Relaxed structures from a DFT study of Ti at the Σ27 (115)[1-10] symmetric tilt grain boundary in fcc Cu

They can include metastable forms and reference structures, such as a clean host or a free molecule. Learned potentials proposed many of the starting structures, and made any amorphous part.

A periodic cell (Cu215Ti), relaxed in r2SCAN with the first 30 atoms held:
216
Lattice="7.5851 0 0 0 13.1378 0 0 0 24.9664" pbc="T T T"
Cu 0 7.559 0.283
Cu 2.528 7.559 0.283
Cu 5.057 7.559 0.283
Cu 1.264 2.945 0.716
Cu 3.793 2.945 0.716
Cu 6.321 2.945 0.716
Cu 1.264 5.498 1.005
Cu 3.793 5.498 1.005
Cu 6.321 5.498 1.005
Cu 0 10.713 0.956
Cu 2.528 10.713 0.956
Cu 5.057 10.713 0.956
Cu 1.264 12.79 1.396
Cu 3.793 12.79 1.396
Cu 6.321 12.79 1.396
Cu 1.264 6.221 23.57
Cu 3.793 6.221 23.57
Cu 6.321 6.221 23.57
Cu 0 4.144 24.01
Cu 2.528 4.144 24.01
Cu 5.057 4.144 24.01
Cu 1.264 12.067 23.961
Cu 3.793 12.067 23.961
Cu 6.321 12.067 23.961
Cu 1.264 9.514 24.25
Cu 3.793 9.514 24.25
Cu 6.321 9.514 24.25
Cu 0 0.99 24.683
Cu 2.528 0.99 24.683
Cu 5.057 0.99 24.683
Cu 1.26 8.724 2.019
Cu 3.789 8.725 2.02
Cu 6.32 8.725 2.019
Cu 0.003 1.591 2.288
Cu 2.531 1.591 2.288
Cu 5.06 1.591 2.288
Cu 2.526 4.089 2.633
Cu 5.055 4.088 2.633
Cu 7.583 4.086 2.63
Cu 2.521 6.681 2.993
Cu 5.049 6.681 2.993
Cu 7.578 6.68 2.994
Cu 1.264 10.978 3.093
Cu 3.791 10.976 3.092
Cu 6.318 10.978 3.093
Cu 1.264 0.134 3.82
Cu 3.794 0.135 3.82
Cu 6.323 0.134 3.82
Cu 2.518 9.13 4.142
Cu 5.054 9.129 4.141
Cu 7.579 9.136 4.147
Cu 1.26 2.544 4.236
Cu 3.789 2.546 4.235
Cu 6.319 2.545 4.237
Cu 1.255 4.979 4.597
Cu 3.784 4.982 4.596
Cu 6.314 4.979 4.597
Cu 1.25 7.335 5.221
Cu 3.78 7.336 5.223
Cu 6.309 7.335 5.222
Cu 2.526 11.638 5.172
Cu 5.052 11.638 5.172
Cu 7.582 11.635 5.172
Cu 2.522 0.916 5.816
Cu 5.051 0.917 5.814
Cu 7.58 0.913 5.818
Cu 2.517 3.301 6.24
Cu 5.045 3.302 6.24
Cu 7.574 3.3 6.241
Cu 1.253 9.845 6.201
Cu 3.782 9.834 6.178
Cu 6.31 9.845 6.201
Cu 2.509 5.684 6.662
Cu 5.044 5.685 6.661
Cu 7.569 5.681 6.665
Cu 1.256 12.397 7.25
Cu 6.311 12.398 7.249
Cu 2.511 8.09 7.303
Cu 5.038 8.09 7.303
Cu 7.567 8.089 7.3
Cu 3.784 12.403 7.254
Cu 1.247 1.623 7.876
Cu 3.778 1.624 7.879
Cu 6.307 1.624 7.876
Cu 3.773 4.064 8.239
Cu 2.526 10.555 8.232
Cu 5.03 10.554 8.233
Cu 1.244 4.053 8.251
Cu 6.302 4.053 8.251
Cu 7.569 10.562 8.256
Cu 1.239 6.459 8.666
Cu 3.768 6.461 8.663
Cu 6.298 6.459 8.665
Cu 1.244 8.745 9.375
Cu 6.3 8.745 9.374
Cu 3.772 8.757 9.38
Cu 2.511 13.078 9.474
Cu 5.043 13.077 9.476
Cu 7.568 13.069 9.483
Cu 2.516 2.525 9.841
Cu 5.03 2.526 9.84
Cu 7.565 2.51 9.857
Cu 2.502 5.016 10.201
Cu 5.03 5.017 10.201
Cu 7.558 5.013 10.201
Cu 1.283 11.012 10.344
Cu 3.775 11.027 10.38
Cu 6.266 11.006 10.35
Cu 1.236 6.965 11.097
Cu 3.769 6.963 11.092
Cu 6.304 6.966 11.096
Cu 1.272 1.13 11.491
Cu 3.775 1.096 11.477
Cu 6.277 1.13 11.493
Cu 2.506 9.051 11.509
Cu 5.035 9.05 11.509
Cu 7.564 9.086 11.501
Cu 3.767 3.645 11.762
Cu 1.238 3.664 11.774
Cu 6.294 3.665 11.775
Cu 2.525 12.137 12.184
Cu 5.024 12.136 12.186
Ti 7.568 12.133 12.174
Cu 2.514 5.603 12.763
Cu 5.034 5.605 12.764
Cu 7.567 5.603 12.764
Cu 3.769 10.187 13.227
Cu 1.259 10.145 13.257
Cu 6.28 10.148 13.253
Cu 7.561 2.436 13.441
Cu 2.506 2.467 13.449
Cu 5.032 2.466 13.451
Cu 1.253 7.63 13.516
Cu 6.309 7.633 13.514
Cu 3.781 7.664 13.495
Cu 1.279 0.379 13.9
Cu 3.772 0.37 13.866
Cu 6.266 0.377 13.903
Cu 1.245 4.445 14.52
Cu 6.306 4.446 14.52
Cu 3.775 4.455 14.525
Cu 2.503 11.56 14.777
Cu 5.032 11.56 14.777
Cu 7.561 11.561 14.79
Cu 2.524 9.048 15.155
Cu 5.034 9.05 15.153
Cu 7.571 9.053 15.151
Cu 2.518 6.477 15.508
Cu 5.045 6.478 15.508
Cu 7.575 6.474 15.512
Cu 1.24 2.194 15.588
Cu 3.771 2.184 15.571
Cu 6.303 2.194 15.589
Cu 1.238 13.027 16.31
Cu 3.767 13.029 16.297
Cu 6.297 13.026 16.312
Cu 2.516 4.019 16.661
Cu 5.041 4.019 16.661
Cu 7.571 4.024 16.663
Cu 1.251 10.613 16.737
Cu 3.776 10.619 16.729
Cu 6.301 10.612 16.737
Cu 1.256 8.176 17.108
Cu 3.784 8.18 17.121
Cu 6.311 8.178 17.109
Cu 2.509 1.526 17.653
Cu 5.039 1.526 17.652
Cu 7.567 1.527 17.662
Cu 1.26 5.816 17.736
Cu 3.787 5.821 17.732
Cu 6.314 5.817 17.735
Cu 7.568 12.248 18.305
Cu 2.512 12.25 18.301
Cu 5.039 12.25 18.301
Cu 1.255 3.296 18.729
Cu 3.783 3.294 18.723
Cu 6.311 3.295 18.729
Cu 2.521 9.864 18.739
Cu 5.046 9.864 18.738
Cu 7.576 9.864 18.736
Cu 2.526 7.477 19.168
Cu 5.058 7.477 19.168
Cu 7.584 7.476 19.163
Cu 1.251 0.769 19.737
Cu 3.779 0.771 19.731
Cu 6.307 0.769 19.736
Cu 2.529 5.059 19.808
Cu 5.054 5.059 19.808
Cu 7.584 5.06 19.808
Cu 1.255 11.548 20.368
Cu 3.783 11.549 20.365
Cu 6.311 11.548 20.368
Cu 1.262 9.111 20.737
Cu 3.791 9.111 20.74
Cu 6.321 9.112 20.736
Cu 2.523 2.575 20.793
Cu 5.049 2.575 20.794
Cu 7.579 2.574 20.794
Cu 1.27 6.698 21.154
Cu 3.799 6.7 21.156
Cu 6.328 6.698 21.155
Cu 1.264 4.403 21.881
Cu 3.792 4.404 21.881
Cu 6.32 4.403 21.881
Cu 2.523 0.11 21.964
Cu 5.049 0.109 21.965
Cu 7.578 0.107 21.965
Cu 2.525 10.658 22.334
Cu 5.054 10.657 22.333
Cu 7.582 10.657 22.335
Cu 0.005 8.159 22.68
Cu 2.532 8.16 22.682
Cu 5.063 8.16 22.681
Cu 1.262 2.147 22.93
Cu 6.318 2.147 22.931
Cu 3.79 2.15 22.933

A periodic cell (Cu215Ti), relaxed in r2SCAN with the first 30 atoms held:
216
Lattice="7.5851 0 0 0 13.1378 0 0 0 24.9664" pbc="T T T"
Cu 0 7.559 0.283
Cu 2.528 7.559 0.283
Cu 5.057 7.559 0.283
Cu 1.264 2.945 0.716
Cu 3.793 2.945 0.716
Cu 6.321 2.945 0.716
Cu 1.264 5.498 1.005
Cu 3.793 5.498 1.005
Cu 6.321 5.498 1.005
Cu 0 10.713 0.956
Cu 2.528 10.713 0.956
Cu 5.057 10.713 0.956
Cu 1.264 12.79 1.396
Cu 3.793 12.79 1.396
Cu 6.321 12.79 1.396
Cu 1.264 6.221 23.57
Cu 3.793 6.221 23.57
Cu 6.321 6.221 23.57
Cu 0 4.144 24.01
Cu 2.528 4.144 24.01
Cu 5.057 4.144 24.01
Cu 1.264 12.067 23.961
Cu 3.793 12.067 23.961
Cu 6.321 12.067 23.961
Cu 1.264 9.514 24.25
Cu 3.793 9.514 24.25
Cu 6.321 9.514 24.25
Cu 0 0.99 24.683
Cu 2.528 0.99 24.683
Cu 5.057 0.99 24.683
Cu 1.262 8.723 2.026
Cu 3.791 8.724 2.024
Cu 6.319 8.722 2.027
Cu 0.003 1.59 2.285
Cu 2.531 1.591 2.286
Cu 5.06 1.591 2.287
Cu 2.527 4.089 2.63
Cu 5.053 4.089 2.63
Cu 7.582 4.088 2.628
Cu 2.52 6.679 2.991
Cu 5.053 6.678 2.991
Cu 7.579 6.682 2.996
Cu 1.262 10.976 3.089
Cu 3.79 10.976 3.09
Cu 6.32 10.975 3.089
Cu 1.266 0.133 3.816
Cu 3.794 0.134 3.815
Cu 6.323 0.133 3.816
Cu 1.26 2.548 4.23
Cu 3.79 2.546 4.23
Cu 6.319 2.547 4.231
Cu 2.521 9.139 4.155
Cu 5.051 9.139 4.156
Cu 7.579 9.139 4.157
Cu 1.254 4.982 4.593
Cu 3.785 4.977 4.599
Cu 6.316 4.981 4.594
Cu 1.25 7.337 5.225
Cu 3.78 7.329 5.202
Cu 6.309 7.337 5.224
Cu 2.525 11.637 5.166
Cu 5.053 11.637 5.164
Cu 7.582 11.634 5.164
Cu 2.522 0.919 5.806
Cu 5.053 0.919 5.806
Cu 7.58 0.917 5.805
Cu 2.515 3.304 6.233
Cu 5.049 3.304 6.234
Cu 7.575 3.3 6.239
Cu 1.252 9.854 6.216
Cu 3.781 9.854 6.208
Cu 6.311 9.854 6.215
Cu 2.511 5.682 6.662
Cu 5.041 5.682 6.661
Cu 7.569 5.681 6.664
Cu 1.252 12.397 7.236
Cu 3.784 12.411 7.236
Cu 6.316 12.398 7.237
Cu 2.52 8.086 7.285
Cu 5.029 8.085 7.284
Cu 7.567 8.091 7.305
Cu 1.252 1.625 7.868
Cu 3.78 1.645 7.856
Cu 6.309 1.627 7.868
Cu 1.246 4.052 8.249
Cu 3.774 4.055 8.242
Cu 6.302 4.053 8.25
Cu 2.522 10.583 8.257
Cu 5.032 10.583 8.254
Cu 7.57 10.57 8.283
Cu 1.243 6.458 8.664
Cu 3.77 6.461 8.664
Cu 6.296 6.458 8.664
Cu 1.272 8.757 9.36
Cu 3.772 8.766 9.378
Cu 6.267 8.758 9.36
Cu 2.524 13.091 9.431
Cu 5.03 13.094 9.428
Cu 7.57 13.09 9.442
Cu 2.51 2.494 9.852
Cu 5.038 2.497 9.852
Cu 7.567 2.503 9.856
Cu 2.512 4.989 10.197
Cu 5.024 4.99 10.198
Cu 7.56 5.003 10.201
Cu 1.27 11.085 10.36
Cu 3.776 11.054 10.389
Cu 6.279 11.086 10.356
Cu 1.265 6.947 11.082
Cu 6.282 6.946 11.082
Cu 3.774 6.959 11.09
Cu 1.244 1.049 11.47
Cu 3.775 1.048 11.468
Cu 6.306 1.049 11.469
Cu 2.523 9.075 11.52
Cu 5.022 9.071 11.523
Ti 7.567 9.114 11.534
Cu 1.238 3.636 11.771
Cu 3.768 3.624 11.768
Cu 6.297 3.636 11.771
Cu 2.512 12.117 12.209
Cu 5.038 12.116 12.21
Cu 7.565 12.077 12.204
Cu 2.516 5.591 12.759
Cu 5.032 5.59 12.76
Cu 7.567 5.617 12.756
Cu 1.281 10.206 13.309
Cu 3.769 10.192 13.263
Cu 6.259 10.199 13.312
Cu 2.503 2.419 13.432
Cu 5.033 2.42 13.432
Cu 7.561 2.417 13.428
Cu 1.265 7.647 13.503
Cu 6.292 7.643 13.505
Cu 3.779 7.65 13.502
Cu 1.242 0.342 13.87
Cu 3.774 0.346 13.874
Cu 6.305 0.342 13.871
Cu 1.244 4.423 14.501
Cu 3.774 4.43 14.511
Cu 6.305 4.422 14.5
Cu 2.522 11.583 14.829
Cu 5.016 11.582 14.829
Cu 7.561 11.57 14.811
Cu 7.569 9.042 15.142
Cu 2.52 9.046 15.165
Cu 5.032 9.045 15.166
Cu 2.52 6.457 15.505
Cu 5.042 6.456 15.507
Cu 7.573 6.457 15.501
Cu 1.241 2.172 15.565
Cu 3.77 2.178 15.565
Cu 6.298 2.172 15.565
Cu 1.238 13.028 16.318
Cu 3.768 13.045 16.333
Cu 6.297 13.028 16.317
Cu 5.042 4.007 16.65
Cu 7.57 4.008 16.647
Cu 2.513 4.007 16.651
Cu 1.246 10.607 16.741
Cu 6.304 10.606 16.741
Cu 3.775 10.609 16.75
Cu 1.251 8.166 17.108
Cu 3.782 8.161 17.116
Cu 6.313 8.166 17.109
Cu 2.505 1.533 17.658
Cu 5.041 1.534 17.659
Cu 7.566 1.531 17.654
Cu 1.258 5.807 17.729
Cu 3.785 5.801 17.74
Cu 6.314 5.807 17.729
Cu 2.511 12.247 18.312
Cu 5.04 12.246 18.312
Cu 7.568 12.248 18.31
Cu 1.252 3.3 18.726
Cu 3.782 3.297 18.726
Cu 6.312 3.301 18.725
Cu 2.518 9.858 18.743
Cu 5.047 9.858 18.743
Cu 7.575 9.861 18.739
Cu 2.525 7.471 19.165
Cu 5.055 7.47 19.166
Cu 7.582 7.472 19.163
Cu 1.251 0.77 19.735
Cu 3.779 0.771 19.737
Cu 6.306 0.77 19.734
Cu 2.525 5.057 19.812
Cu 5.056 5.057 19.812
Cu 7.583 5.062 19.809
Cu 1.255 11.546 20.37
Cu 3.784 11.549 20.374
Cu 6.312 11.547 20.37
Cu 1.261 9.108 20.739
Cu 3.79 9.11 20.743
Cu 6.319 9.109 20.738
Cu 2.522 2.575 20.794
Cu 5.051 2.576 20.793
Cu 7.579 2.576 20.791
Cu 1.269 6.698 21.156
Cu 3.798 6.698 21.156
Cu 6.326 6.698 21.156
Cu 1.262 4.402 21.883
Cu 3.792 4.403 21.882
Cu 6.322 4.403 21.883
Cu 2.521 0.108 21.966
Cu 5.05 0.108 21.966
Cu 7.578 0.109 21.963
Cu 2.525 10.656 22.336
Cu 5.055 10.656 22.335
Cu 7.582 10.656 22.336
Cu 0.004 8.158 22.682
Cu 2.532 8.159 22.683
Cu 5.061 8.159 22.682
Cu 1.262 2.147 22.93
Cu 3.79 2.146 22.93
Cu 6.319 2.147 22.93

A periodic cell (Cu215Ti), relaxed in r2SCAN with the first 30 atoms held:
216
Lattice="7.5851 0 0 0 13.1378 0 0 0 24.9664" pbc="T T T"
Cu 0 7.559 0.283
Cu 2.528 7.559 0.283
Cu 5.057 7.559 0.283
Cu 1.264 2.945 0.716
Cu 3.793 2.945 0.716
Cu 6.321 2.945 0.716
Cu 1.264 5.498 1.005
Cu 3.793 5.498 1.005
Cu 6.321 5.498 1.005
Cu 0 10.713 0.956
Cu 2.528 10.713 0.956
Cu 5.057 10.713 0.956
Cu 1.264 12.79 1.396
Cu 3.793 12.79 1.396
Cu 6.321 12.79 1.396
Cu 1.264 6.221 23.57
Cu 3.793 6.221 23.57
Cu 6.321 6.221 23.57
Cu 0 4.144 24.01
Cu 2.528 4.144 24.01
Cu 5.057 4.144 24.01
Cu 1.264 12.067 23.961
Cu 3.793 12.067 23.961
Cu 6.321 12.067 23.961
Cu 1.264 9.514 24.25
Cu 3.793 9.514 24.25
Cu 6.321 9.514 24.25
Cu 0 0.99 24.683
Cu 2.528 0.99 24.683
Cu 5.057 0.99 24.683
Cu 1.262 8.725 2.026
Cu 3.79 8.727 2.025
Cu 6.318 8.724 2.026
Cu 0.003 1.597 2.286
Cu 2.529 1.592 2.283
Cu 5.061 1.591 2.283
Cu 2.525 4.095 2.631
Cu 5.056 4.096 2.631
Cu 7.583 4.095 2.633
Cu 2.522 6.686 2.996
Cu 5.051 6.686 2.996
Cu 7.58 6.686 2.999
Cu 1.263 10.98 3.089
Cu 3.791 10.982 3.089
Cu 6.32 10.979 3.089
Cu 1.262 0.142 3.811
Cu 3.793 0.141 3.817
Cu 6.324 0.142 3.812
Cu 1.262 2.557 4.231
Cu 3.79 2.551 4.214
Cu 6.317 2.556 4.231
Cu 2.522 9.144 4.157
Cu 5.051 9.144 4.156
Cu 7.579 9.143 4.155
Cu 1.256 4.993 4.604
Cu 3.786 4.987 4.594
Cu 6.317 4.993 4.603
Cu 1.249 7.348 5.233
Cu 3.78 7.344 5.222
Cu 6.311 7.348 5.234
Cu 7.582 11.644 5.16
Cu 2.519 11.651 5.16
Cu 5.057 11.65 5.159
Cu 2.522 0.933 5.806
Cu 5.049 0.931 5.806
Cu 7.579 0.929 5.801
Cu 2.53 3.317 6.22
Cu 5.035 3.315 6.219
Cu 7.574 3.314 6.232
Cu 1.251 9.865 6.213
Cu 3.782 9.884 6.201
Cu 6.312 9.866 6.213
Cu 2.518 5.7 6.665
Cu 5.036 5.699 6.664
Cu 7.57 5.695 6.691
Cu 1.252 12.416 7.228
Cu 3.783 12.415 7.232
Cu 6.312 12.415 7.227
Cu 2.524 8.123 7.295
Cu 5.027 8.123 7.294
Cu 7.567 8.107 7.315
Cu 1.251 1.638 7.863
Cu 3.778 1.648 7.874
Cu 6.306 1.635 7.863
Cu 1.264 4.058 8.232
Cu 6.284 4.053 8.235
Cu 3.775 4.072 8.252
Cu 2.51 10.6 8.262
Cu 5.044 10.601 8.262
Cu 7.57 10.595 8.266
Cu 1.279 6.496 8.67
Cu 3.774 6.483 8.677
Cu 6.266 6.492 8.669
Cu 1.247 8.791 9.381
Cu 3.772 8.794 9.373
Cu 6.298 8.789 9.38
Cu 2.512 13.098 9.434
Cu 5.044 13.098 9.434
Cu 7.571 13.058 9.424
Cu 2.503 2.52 9.869
Cu 5.044 2.519 9.868
Cu 7.566 2.458 9.856
Cu 2.527 5.021 10.235
Cu 5.015 5.018 10.238
Ti 7.567 5.005 10.244
Cu 1.25 11.073 10.385
Cu 3.775 11.089 10.372
Cu 6.302 11.072 10.385
Cu 1.265 7.029 11.121
Cu 3.775 7.015 11.098
Cu 6.282 7.029 11.118
Cu 1.247 1.016 11.471
Cu 3.775 1.039 11.473
Cu 6.303 1.016 11.472
Cu 2.518 9.136 11.498
Cu 5.025 9.136 11.497
Cu 7.563 9.113 11.502
Cu 1.259 3.581 11.829
Cu 3.769 3.612 11.806
Cu 6.282 3.578 11.826
Cu 2.514 12.092 12.219
Cu 5.037 12.093 12.218
Cu 7.568 12.089 12.221
Cu 2.506 5.602 12.749
Cu 5.046 5.602 12.75
Cu 7.566 5.622 12.793
Cu 1.242 10.167 13.261
Cu 3.769 10.17 13.272
Cu 6.296 10.169 13.261
Cu 2.52 2.364 13.467
Cu 5.019 2.364 13.465
Cu 7.562 2.372 13.456
Cu 3.779 7.647 13.501
Cu 1.25 7.656 13.517
Cu 6.308 7.659 13.514
Cu 1.248 0.31 13.885
Cu 3.774 0.303 13.889
Cu 6.301 0.31 13.886
Cu 1.249 4.393 14.496
Cu 3.776 4.402 14.49
Cu 6.304 4.392 14.495
Cu 2.501 11.534 14.814
Cu 5.035 11.534 14.814
Cu 7.56 11.534 14.81
Cu 2.514 9.033 15.16
Cu 5.041 9.033 15.159
Cu 7.57 9.037 15.163
Cu 2.518 6.44 15.483
Cu 5.049 6.441 15.484
Cu 7.575 6.441 15.501
Cu 1.242 2.147 15.581
Cu 6.297 2.148 15.581
Cu 3.771 2.153 15.594
Cu 1.237 13 16.323
Cu 3.767 13.004 16.32
Cu 6.297 13 16.324
Cu 2.513 3.997 16.642
Cu 5.043 3.998 16.64
Cu 7.57 3.993 16.642
Cu 3.776 10.587 16.749
Cu 1.247 10.588 16.75
Cu 6.304 10.588 16.751
Cu 1.257 8.149 17.111
Cu 3.784 8.146 17.108
Cu 6.31 8.148 17.112
Cu 2.507 1.508 17.664
Cu 5.04 1.507 17.665
Cu 7.566 1.509 17.661
Cu 1.259 5.791 17.729
Cu 3.786 5.791 17.725
Cu 6.314 5.791 17.73
Cu 2.512 12.23 18.316
Cu 5.038 12.23 18.316
Cu 7.568 12.23 18.318
Cu 1.253 3.288 18.717
Cu 3.782 3.287 18.715
Cu 6.31 3.288 18.718
Cu 2.52 9.844 18.745
Cu 5.046 9.843 18.746
Cu 7.575 9.844 18.744
Cu 2.527 7.457 19.164
Cu 5.053 7.456 19.165
Cu 7.583 7.457 19.162
Cu 1.25 0.757 19.741
Cu 3.779 0.758 19.74
Cu 6.308 0.758 19.741
Cu 2.528 5.047 19.809
Cu 5.053 5.046 19.81
Cu 7.583 5.048 19.807
Cu 1.257 11.535 20.375
Cu 3.783 11.537 20.377
Cu 6.311 11.536 20.375
Cu 1.261 9.099 20.741
Cu 3.79 9.099 20.742
Cu 6.319 9.1 20.741
Cu 2.522 2.57 20.788
Cu 5.051 2.57 20.788
Cu 7.579 2.57 20.789
Cu 1.269 6.69 21.155
Cu 3.798 6.688 21.157
Cu 6.327 6.691 21.155
Cu 1.264 4.397 21.881
Cu 3.792 4.396 21.884
Cu 6.322 4.397 21.881
Cu 2.522 0.103 21.967
Cu 5.051 0.103 21.965
Cu 7.578 0.103 21.968
Cu 2.525 10.65 22.339
Cu 5.054 10.65 22.338
Cu 7.582 10.652 22.337
Cu 0.004 8.155 22.683
Cu 2.532 8.155 22.683
Cu 5.061 8.155 22.683
Cu 1.261 2.144 22.929
Cu 3.79 2.144 22.929
Cu 6.319 2.145 22.929

A slab (Cu215Ti), relaxed in r2SCAN with the first 30 atoms held:
216
Lattice="7.5851 0 0 0 13.1378 0 0 0 37.52" pbc="T T F"
Cu 1.266 6.223 17.369
Cu 3.794 6.223 17.369
Cu 6.323 6.223 17.369
Cu 1.266 12.188 17.697
Cu 3.794 12.188 17.697
Cu 6.323 12.188 17.697
Cu 0.002 4.132 17.846
Cu 2.53 4.132 17.846
Cu 5.058 4.132 17.846
Cu 1.266 9.626 17.923
Cu 3.794 9.626 17.923
Cu 6.323 9.626 17.923
Cu 0.002 1.092 18.563
Cu 2.53 1.092 18.563
Cu 5.058 1.092 18.563
Cu 0.002 7.661 18.952
Cu 2.53 7.661 18.952
Cu 5.058 7.661 18.952
Cu 1.266 3.057 19.593
Cu 3.794 3.057 19.593
Cu 6.323 3.057 19.593
Cu 0.002 10.701 19.669
Cu 2.53 10.701 19.669
Cu 5.058 10.701 19.669
Cu 1.266 5.619 19.819
Cu 3.794 5.619 19.819
Cu 6.323 5.619 19.819
Cu 1.266 12.792 20.146
Cu 3.794 12.792 20.146
Cu 6.323 12.792 20.146
Cu 2.512 5.335 6.495
Cu 5.041 5.335 6.495
Cu 7.569 5.334 6.495
Cu 1.251 9.743 7.046
Cu 3.78 9.743 7.047
Cu 6.308 9.743 7.046
Cu 2.514 2.806 7.162
Cu 5.043 2.806 7.162
Cu 7.571 2.806 7.161
Cu 1.255 0.558 7.467
Cu 3.784 0.558 7.466
Cu 6.312 0.558 7.467
Cu 1.25 7.218 7.537
Cu 3.778 7.218 7.538
Cu 6.306 7.218 7.537
Cu 7.571 11.55 8.202
Cu 2.515 11.55 8.202
Cu 5.043 11.55 8.202
Cu 1.249 4.643 8.418
Cu 3.777 4.643 8.419
Cu 6.306 4.643 8.419
Cu 2.516 8.921 8.934
Cu 5.045 8.921 8.934
Cu 7.573 8.921 8.933
Cu 1.248 2.261 9.216
Cu 3.777 2.261 9.216
Cu 6.305 2.261 9.216
Cu 2.515 6.473 9.624
Cu 5.044 6.473 9.624
Cu 7.572 6.473 9.624
Cu 1.25 13.012 9.819
Cu 3.779 13.012 9.817
Cu 6.307 13.012 9.819
Cu 1.256 10.633 10.334
Cu 3.785 10.632 10.333
Cu 6.313 10.633 10.334
Cu 2.515 4 10.491
Cu 5.044 4 10.491
Cu 7.572 4 10.491
Cu 1.255 8.224 10.974
Cu 3.784 8.223 10.973
Cu 6.313 8.224 10.974
Cu 2.518 1.516 11.255
Cu 5.046 1.516 11.255
Cu 7.574 1.516 11.255
Cu 1.258 5.774 11.681
Cu 3.786 5.774 11.681
Cu 6.315 5.774 11.681
Cu 2.522 12.274 11.887
Cu 5.049 12.274 11.887
Cu 7.578 12.274 11.889
Cu 2.526 9.914 12.443
Cu 5.054 9.914 12.442
Cu 7.583 9.914 12.443
Cu 1.259 3.221 12.522
Cu 3.788 3.222 12.522
Cu 6.316 3.221 12.522
Cu 2.527 7.495 12.996
Cu 5.056 7.495 12.996
Cu 7.584 7.495 12.997
Cu 1.257 0.788 13.369
Cu 3.786 0.788 13.369
Cu 6.314 0.788 13.369
Cu 0 4.985 13.67
Cu 2.528 4.985 13.67
Cu 5.057 4.985 13.671
Cu 1.264 11.582 14.012
Cu 3.792 11.583 14.013
Cu 6.319 11.582 14.012
Cu 1.267 9.148 14.482
Cu 3.795 9.148 14.482
Cu 6.323 9.148 14.482
Cu 2.526 2.527 14.598
Cu 5.055 2.527 14.599
Cu 7.583 2.526 14.6
Cu 1.269 6.677 14.954
Cu 3.798 6.678 14.952
Cu 6.326 6.678 14.954
Cu 2.524 0.13 15.627
Cu 5.052 0.13 15.628
Cu 7.581 0.129 15.627
Cu 1.265 4.363 15.723
Cu 3.793 4.364 15.724
Cu 6.322 4.363 15.724
Cu 0.001 10.745 16.029
Cu 2.529 10.745 16.031
Cu 5.058 10.745 16.031
Cu 0.006 8.187 16.425
Cu 2.535 8.187 16.424
Cu 5.063 8.186 16.424
Cu 1.263 2.1 16.737
Cu 3.791 2.1 16.735
Cu 6.319 2.1 16.737
Cu 1.262 8.669 20.781
Cu 3.791 8.667 20.782
Cu 6.321 8.669 20.78
Cu 0.006 1.616 21.089
Cu 2.534 1.619 21.09
Cu 5.063 1.619 21.09
Cu 0.001 4.176 21.487
Cu 2.529 4.177 21.486
Cu 5.059 4.177 21.485
Cu 1.263 10.933 21.79
Cu 3.794 10.928 21.793
Cu 6.325 10.933 21.791
Cu 2.522 6.699 21.891
Cu 5.054 6.699 21.89
Cu 7.581 6.699 21.894
Cu 3.796 0.1 22.547
Cu 1.269 0.108 22.563
Cu 6.325 0.109 22.563
Cu 2.521 9.101 22.92
Cu 5.058 9.101 22.919
Cu 7.583 9.095 22.924
Cu 1.264 2.578 23.036
Cu 3.794 2.577 23.029
Cu 6.324 2.579 23.035
Cu 1.26 5.014 23.507
Cu 3.79 5.015 23.499
Cu 6.32 5.014 23.507
Cu -0.001 11.552 23.843
Cu 2.53 11.553 23.848
Cu 5.054 11.553 23.847
Cu 3.785 7.367 24.137
Cu 1.258 7.358 24.153
Cu 6.312 7.358 24.153
Cu 2.538 0.919 24.507
Cu 5.045 0.918 24.506
Cu 7.583 0.922 24.519
Cu 1.259 9.796 25.004
Cu 3.786 9.789 25.004
Cu 6.314 9.796 25.003
Cu 2.53 3.344 25.065
Cu 5.049 3.345 25.064
Cu 7.582 3.341 25.082
Cu 2.531 5.714 25.618
Cu 5.04 5.715 25.618
Cu 7.577 5.706 25.63
Cu 1.258 12.339 25.837
Cu 3.786 12.342 25.849
Cu 6.314 12.338 25.836
Cu 2.516 8.086 26.271
Cu 5.048 8.087 26.27
Cu 7.574 8.082 26.264
Cu 1.274 1.648 26.529
Cu 3.786 1.649 26.548
Cu 6.295 1.646 26.53
Cu 2.516 10.573 27.043
Cu 5.046 10.572 27.043
Cu 7.574 10.559 27.038
Cu 3.787 4.05 27.186
Cu 1.284 4.083 27.165
Cu 6.289 4.082 27.167
Cu 1.251 6.444 27.709
Cu 3.78 6.432 27.7
Cu 6.307 6.443 27.71
Cu 2.509 13.042 27.911
Cu 5.052 13.042 27.911
Cu 7.572 13.022 27.896
Cu 1.248 8.823 28.31
Cu 3.779 8.824 28.31
Cu 6.31 8.824 28.309
Cu 2.527 2.337 28.619
Cu 5.034 2.337 28.62
Ti 7.574 2.401 28.646
Cu 1.25 11.2 29.122
Cu 3.778 11.21 29.119
Cu 6.307 11.2 29.123
Cu 2.514 4.961 29.328
Cu 5.045 4.957 29.326
Cu 7.573 4.995 29.351
Cu 1.258 0.605 30.037
Cu 3.778 0.602 30.011
Cu 6.3 0.605 30.038
Cu 1.26 7.127 30.064
Cu 3.785 7.106 30.052
Cu 6.308 7.128 30.065
Cu 2.519 9.354 30.365
Cu 5.042 9.356 30.366
Cu 7.573 9.36 30.374
Cu 3.778 3.151 30.497
Cu 1.257 3.187 30.598
Cu 6.302 3.19 30.596
Cu 2.517 11.841 31.074
Cu 5.036 11.843 31.073
Cu 7.569 11.857 31.064
